Relaxed surfaces of NiGe (Pnma)

Miller indices refer to the conventional cell with roughly a = 5.3 Å, b = 3.4 Å, c = 5.8 Å. A slab's termination, or an adsorbate's site, needn't be the most stable one. Unless it was free, the lattice is the bulk crystal's, which may come from another functional.

A (011) slab with CO2H added as an adsorbate (CGe24HNi24O2), relaxed in r2SCAN with the first 24 atoms held:
52
Lattice="5.3174 6.7508 0 -5.3174 6.7508 0 0 0 21.8919" pbc="T T F"
Ge -0.952 4.058 5.825
Ge -1.707 7.433 5.825
Ge 3.611 7.433 5.825
Ge -0.952 10.809 5.825
Ni -0.036 2.047 6.726
Ni -2.623 5.423 6.726
Ni 2.694 5.423 6.726
Ni -0.036 8.798 6.726
Ni -0.075 6.074 6.912
Ni -2.583 9.45 6.912
Ni 2.734 9.45 6.912
Ni -0.075 12.825 6.912
Ge 1.009 4.076 7.631
Ge -3.668 7.451 7.631
Ge 1.649 7.451 7.631
Ge 1.009 10.827 7.631
Ge -1.056 2.503 8.752
Ge -1.602 5.879 8.752
Ge 3.715 5.879 8.752
Ge -1.056 9.254 8.752
Ni 0.033 0.549 9.551
Ni -2.692 3.925 9.551
Ni 2.626 3.925 9.551
Ni 0.033 7.3 9.551
Ni -0.031 4.445 9.845
Ni -2.624 7.817 9.832
Ni 2.688 7.819 9.836
Ni -0.041 11.187 9.852
Ge 1.067 2.495 10.626
Ge -3.713 5.859 10.625
Ge 1.602 5.871 10.642
Ge 1.062 9.237 10.65
Ge -1.669 4.297 11.753
Ge -1.035 7.678 11.758
Ge 4.301 7.664 11.767
Ge -1.669 11.029 11.766
Ni 0.057 5.676 12.466
Ni 2.59 9.045 12.505
Ni -2.761 9.053 12.532
Ni 0.065 12.407 12.456
Ni 0.02 2.953 12.633
Ni -2.696 6.3 12.666
Ni 2.618 6.316 12.675
Ni 0.027 9.693 12.668
Ge 1.678 4.313 13.556
Ge -4.361 7.649 13.565
Ge 0.94 7.683 13.563
Ge 1.69 11.067 13.566
H -1.216 1.845 15.003
C 0.275 0.763 15.478
O -0.859 1.407 15.795
O -4.431 6.869 16.278

A (011) slab with CO2H added as an adsorbate (CGe24HNi24O2), relaxed in r2SCAN with the first 24 atoms held:
52
Lattice="5.3174 6.7508 0 -5.3174 6.7508 0 0 0 21.8919" pbc="T T F"
Ge -0.952 4.058 5.825
Ge -1.707 7.433 5.825
Ge 3.611 7.433 5.825
Ge -0.952 10.809 5.825
Ni -0.036 2.047 6.726
Ni -2.623 5.423 6.726
Ni 2.694 5.423 6.726
Ni -0.036 8.798 6.726
Ni -0.075 6.074 6.912
Ni -2.583 9.45 6.912
Ni 2.734 9.45 6.912
Ni -0.075 12.825 6.912
Ge 1.009 4.076 7.631
Ge -3.668 7.451 7.631
Ge 1.649 7.451 7.631
Ge 1.009 10.827 7.631
Ge -1.056 2.503 8.752
Ge -1.602 5.879 8.752
Ge 3.715 5.879 8.752
Ge -1.056 9.254 8.752
Ni 0.033 0.549 9.551
Ni -2.692 3.925 9.551
Ni 2.626 3.925 9.551
Ni 0.033 7.3 9.551
Ni -0.03 4.443 9.842
Ni -2.635 7.816 9.818
Ni -0.026 11.202 9.807
Ni 2.682 7.832 9.856
Ge 1.052 2.486 10.63
Ge -3.718 5.867 10.632
Ge 1.627 5.856 10.625
Ge 1.045 9.271 10.698
Ge -1.644 4.279 11.73
Ge -1.011 7.64 11.737
Ge 4.31 7.649 11.753
Ge -1.611 10.99 11.75
Ni -2.753 9 12.426
Ni 0.089 5.639 12.451
Ni 2.618 9.053 12.534
Ni 0.09 12.4 12.465
Ni -2.689 6.322 12.648
Ni 0.021 2.922 12.661
Ni 2.69 6.233 12.67
Ni 0.052 9.636 12.808
Ge 1.713 4.261 13.53
Ge 1.048 7.591 13.465
Ge -4.372 7.666 13.577
Ge 1.791 11.077 13.568
O -0.674 9.618 14.733
O 0.373 7.698 15.271
C -0.377 8.709 15.521
H -0.778 8.737 16.541

A (011) slab with CO2H added as an adsorbate (CGe24HNi24O2), relaxed in r2SCAN with the first 24 atoms held:
52
Lattice="5.3174 6.7508 0 -5.3174 6.7508 0 0 0 21.8919" pbc="T T F"
Ge -0.952 4.058 5.825
Ge -1.707 7.433 5.825
Ge 3.611 7.433 5.825
Ge -0.952 10.809 5.825
Ni -0.036 2.047 6.726
Ni -2.623 5.423 6.726
Ni 2.694 5.423 6.726
Ni -0.036 8.798 6.726
Ni -0.075 6.074 6.912
Ni -2.583 9.45 6.912
Ni 2.734 9.45 6.912
Ni -0.075 12.825 6.912
Ge 1.009 4.076 7.631
Ge -3.668 7.451 7.631
Ge 1.649 7.451 7.631
Ge 1.009 10.827 7.631
Ge -1.056 2.503 8.752
Ge -1.602 5.879 8.752
Ge 3.715 5.879 8.752
Ge -1.056 9.254 8.752
Ni 0.033 0.549 9.551
Ni -2.692 3.925 9.551
Ni 2.626 3.925 9.551
Ni 0.033 7.3 9.551
Ni -2.623 7.813 9.828
Ni 2.689 7.816 9.835
Ni -0.029 11.187 9.831
Ni -0.035 4.417 9.864
Ge -3.72 5.862 10.643
Ge 1.583 5.868 10.612
Ge 1.063 9.241 10.636
Ge 1.114 2.479 10.714
Ge 4.308 7.64 11.721
Ge -1.649 4.289 11.761
Ge -1.044 7.685 11.769
Ge -1.662 11.009 11.753
Ni 0.042 5.713 12.508
Ni 2.608 9.033 12.469
Ni 0.06 12.381 12.463
Ni 2.609 6.318 12.627
Ni 0.055 9.711 12.644
Ni -0.015 2.882 12.698
Ni -2.709 6.301 12.675
Ni -2.748 9.027 12.719
Ge 1.609 4.324 13.475
Ge 0.962 7.7 13.53
Ge -4.471 7.598 13.595
Ge 1.718 11.049 13.586
O -1.999 9.06 14.758
O 2.265 4.231 15.276
C -2.3 9.969 15.539
H -1.911 9.956 16.565
